Relaxed surfaces of IrSi29N40 (P1)

Miller indices refer to the conventional cell with roughly a = 14.5 Å, b = 7.6 Å, c = 7.6 Å, alpha = 60.0°, beta = 90.0°, gamma = 90.0°. A slab's termination, or an adsorbate's site, needn't be the most stable one. Unless it was free, the lattice is the bulk crystal's, which may come from another functional.

A (100) slab (1 Ir, 40 N and 29 Si atoms, net moment 1 μB), relaxed in r2SCAN with the first 28 atoms held:
70
Lattice="7.5851 0 0 -3.7144 6.6335 0 0 0 27.5742" pbc="T T F"
N 0.051 4.357 11.55
N 5.216 0.132 11.585
N 1.426 1.935 11.591
Si -0.161 2.632 11.603
N 4.858 4.383 11.565
Si 1.648 5.036 11.563
Si -1.326 5.411 11.565
Si 5.219 1.088 13.037
Si 2.251 1.463 13.038
N -0.97 2.124 13.043
N 3.846 2.139 13.032
Si 4.059 3.86 13.02
N 2.476 4.568 13.019
N -1.333 6.36 13.027
N 5.228 0.127 14.484
N 1.426 1.932 14.487
Si -0.159 2.633 14.484
N 0.058 4.356 14.484
N 4.869 4.366 14.474
Si 1.656 5.029 14.48
Si -1.322 5.405 14.482
Si 5.216 1.079 15.94
Si 2.244 1.469 15.945
N -0.972 2.114 15.916
N 3.844 2.13 15.939
Si 4.069 3.846 15.927
N 2.491 4.569 15.935
N -1.355 6.363 15.939
N 3.824 2.139 6.975
N -0.943 2.143 7.21
N 2.439 4.609 7.174
N -1.352 6.336 7.191
Si 2.379 1.282 7.44
Si 5.29 1.325 7.448
Si 3.809 3.824 7.428
Si -0.149 2.646 8.605
N 0.047 4.366 8.625
Si 1.631 5.059 8.579
Si -1.34 5.393 8.582
N 5.145 0.171 8.685
N 1.477 1.991 8.688
N 4.872 4.293 8.669
N -0.93 2.112 10.131
N 3.838 2.144 10.105
Si 4.027 3.881 10.141
N 2.467 4.62 10.098
N -1.376 6.342 10.106
Si 5.242 1.111 10.16
Si 2.24 1.44 10.155
N 5.21 0.142 17.394
N 1.422 1.901 17.403
Si -0.145 2.63 17.359
N 0.057 4.358 17.412
N 4.835 4.361 17.396
Si 1.657 5.051 17.375
Si -1.346 5.379 17.362
N -1.041 2.123 18.721
N -1.271 6.338 18.823
Si 5.175 1.099 18.909
Si 2.246 1.431 18.872
N 3.791 2.15 18.911
Si 4.059 3.86 18.922
N 2.442 4.556 18.877
Si -1.344 5.262 20.149
Si 1.523 5.314 20.102
N 5.27 0.256 20.336
N 1.309 1.625 20.35
Ir -0.084 2.676 20.263
N 4.987 4.257 20.278
N 0.117 4.59 20.741
